Relaxed surfaces of CoGeTe (Pbca)

Miller indices refer to the conventional cell with roughly a = 6.2 Å, b = 6.2 Å, c = 11.1 Å. A slab's termination, or an adsorbate's site, needn't be the most stable one. Unless it was free, the lattice is the bulk crystal's, which may come from another functional.

A (010) slab with C added as an adsorbate (1 C, 16 Co, 16 Ge and 16 Te atoms), relaxed in RPBE with the first 34 atoms held:
49
Lattice="6.2521 0 0 0 11.2815 0 0 0 26.5526" pbc="T T F"
Ge 2.099 6 6.285
Ge 5.225 10.922 6.285
Te 5.662 7.616 7.03
Te 2.536 9.306 7.03
Te 3.286 2.175 7.29
Te 0.159 3.465 7.29
Co 3.299 7.003 8.018
Co 0.173 9.919 8.018
Co 5.466 1.186 8.125
Co 2.34 4.455 8.125
Ge 1.369 0.518 8.647
Ge 4.495 5.123 8.647
Ge 1.137 6.48 8.977
Ge 4.263 10.442 8.977
Co 3.249 1.241 9.769
Co 0.123 4.4 9.769
Te 4.017 7.665 10.437
Te 0.891 9.257 10.437
Te 5.583 2.049 10.524
Te 2.456 3.592 10.524
Co 0.147 6.89 11.16
Co 3.273 10.033 11.16
Ge 2.225 0.747 11.888
Ge 5.351 4.893 11.888
Ge 2.225 6.388 12.165
Ge 5.351 10.534 12.165
Co 0.147 1.249 12.893
Co 3.273 4.392 12.893
Te 5.583 7.689 13.529
Te 2.456 9.233 13.529
Te 4.017 2.024 13.616
Te 0.891 3.617 13.616
Co 3.249 6.881 14.284
Co 0.123 10.041 14.284
Ge 1.072 0.858 15.113
Ge 4.234 4.809 15.08
Ge 4.514 10.738 15.344
Ge 1.337 6.19 15.377
Co 5.435 6.865 15.939
Co 0.143 4.326 16.018
Co 2.31 10.139 15.957
Co 3.272 1.311 16.061
Te 3.214 7.744 16.792
Te 0.159 9.106 16.777
Te 5.64 2.082 16.965
Te 2.484 3.656 17.011
C 3.622 10.938 17.116
Ge 5.202 5.296 17.777
Ge 2.224 0.325 18.233

A (010) slab with C added as an adsorbate (1 C, 16 Co, 16 Ge and 16 Te atoms), relaxed in RPBE with the first 34 atoms held:
49
Lattice="6.2521 0 0 0 11.2815 0 0 0 26.5526" pbc="T T F"
Ge 2.099 6 6.285
Ge 5.225 10.922 6.285
Te 5.662 7.616 7.03
Te 2.536 9.306 7.03
Te 3.286 2.175 7.29
Te 0.159 3.465 7.29
Co 3.299 7.003 8.018
Co 0.173 9.919 8.018
Co 5.466 1.186 8.125
Co 2.34 4.455 8.125
Ge 1.369 0.518 8.647
Ge 4.495 5.123 8.647
Ge 1.137 6.48 8.977
Ge 4.263 10.442 8.977
Co 3.249 1.241 9.769
Co 0.123 4.4 9.769
Te 4.017 7.665 10.437
Te 0.891 9.257 10.437
Te 5.583 2.049 10.524
Te 2.456 3.592 10.524
Co 0.147 6.89 11.16
Co 3.273 10.033 11.16
Ge 2.225 0.747 11.888
Ge 5.351 4.893 11.888
Ge 2.225 6.388 12.165
Ge 5.351 10.534 12.165
Co 0.147 1.249 12.893
Co 3.273 4.392 12.893
Te 5.583 7.689 13.529
Te 2.456 9.233 13.529
Te 4.017 2.024 13.616
Te 0.891 3.617 13.616
Co 3.249 6.881 14.284
Co 0.123 10.041 14.284
Ge 1.016 0.84 15.082
Ge 4.258 4.813 15.089
Ge 1.365 6.153 15.384
Ge 4.494 10.719 15.359
Co 5.47 6.799 15.919
Co 0.18 4.257 16.038
Co 2.332 10.193 16.012
Co 3.274 1.333 16.066
Te 3.301 7.808 16.769
Te 0.152 9.035 16.776
C 1.869 0.517 16.984
Te 5.638 2.012 17.049
Te 2.566 3.705 17.022
Ge 5.299 5.317 17.803
Ge 3.139 11.138 18.27

A (010) slab with CH3 added as an adsorbate (1 C, 16 Co, 16 Ge, 3 H and 16 Te atoms), relaxed in RPBE with the first 34 atoms held:
52
Lattice="6.2521 0 0 0 11.2815 0 0 0 26.5526" pbc="T T F"
Ge 2.099 6 6.285
Ge 5.225 10.922 6.285
Te 5.662 7.616 7.03
Te 2.536 9.306 7.03
Te 3.286 2.175 7.29
Te 0.159 3.465 7.29
Co 3.299 7.003 8.018
Co 0.173 9.919 8.018
Co 5.466 1.186 8.125
Co 2.34 4.455 8.125
Ge 1.369 0.518 8.647
Ge 4.495 5.123 8.647
Ge 1.137 6.48 8.977
Ge 4.263 10.442 8.977
Co 3.249 1.241 9.769
Co 0.123 4.4 9.769
Te 4.017 7.665 10.437
Te 0.891 9.257 10.437
Te 5.583 2.049 10.524
Te 2.456 3.592 10.524
Co 0.147 6.89 11.16
Co 3.273 10.033 11.16
Ge 2.225 0.747 11.888
Ge 5.351 4.893 11.888
Ge 2.225 6.388 12.165
Ge 5.351 10.534 12.165
Co 0.147 1.249 12.893
Co 3.273 4.392 12.893
Te 5.583 7.689 13.529
Te 2.456 9.233 13.529
Te 4.017 2.024 13.616
Te 0.891 3.617 13.616
Co 3.249 6.881 14.284
Co 0.123 10.041 14.284
Ge 1.134 0.828 15.088
Ge 4.245 4.795 15.077
Ge 1.36 6.17 15.349
Ge 4.492 10.763 15.396
Co 2.341 10.1 15.928
Co 3.296 1.356 16.032
Co 0.189 4.272 16.032
Co 5.463 6.821 15.952
Te 3.271 7.821 16.762
Te 0.16 9.127 16.771
Te 5.658 1.965 17.014
Te 2.558 3.665 16.986
Ge 5.575 5.436 17.747
Ge 2.173 0.324 17.797
C 5.346 5.477 19.725
H 4.424 6.014 19.978
H 5.314 4.453 20.115
H 6.21 6.012 20.144

A (010) slab (16 Co, 16 Ge and 16 Te atoms), relaxed in RPBE with the first 34 atoms held:
48
Lattice="6.2521 0 0 0 11.2815 0 0 0 26.5526" pbc="T T F"
Ge 2.099 6 6.285
Ge 5.225 10.922 6.285
Te 5.662 7.616 7.03
Te 2.536 9.306 7.03
Te 3.286 2.175 7.29
Te 0.159 3.465 7.29
Co 3.299 7.003 8.018
Co 0.173 9.919 8.018
Co 5.466 1.186 8.125
Co 2.34 4.455 8.125
Ge 1.369 0.518 8.647
Ge 4.495 5.123 8.647
Ge 1.137 6.48 8.977
Ge 4.263 10.442 8.977
Co 3.249 1.241 9.769
Co 0.123 4.4 9.769
Te 4.017 7.665 10.437
Te 0.891 9.257 10.437
Te 5.583 2.049 10.524
Te 2.456 3.592 10.524
Co 0.147 6.89 11.16
Co 3.273 10.033 11.16
Ge 2.225 0.747 11.888
Ge 5.351 4.893 11.888
Ge 2.225 6.388 12.165
Ge 5.351 10.534 12.165
Co 0.147 1.249 12.893
Co 3.273 4.392 12.893
Te 5.583 7.689 13.529
Te 2.456 9.233 13.529
Te 4.017 2.024 13.616
Te 0.891 3.617 13.616
Co 3.249 6.881 14.284
Co 0.123 10.041 14.284
Ge 1.133 0.839 15.078
Ge 4.261 4.8 15.076
Ge 1.367 6.157 15.402
Ge 4.494 10.767 15.403
Co 5.467 6.825 15.927
Co 2.341 10.099 15.927
Co 3.299 1.365 16.036
Co 0.173 4.278 16.034
Te 3.286 7.816 16.761
Te 0.161 9.107 16.761
Te 5.659 1.98 17.028
Te 2.536 3.668 17.027
Ge 2.098 0.363 17.77
Ge 5.205 5.272 17.764
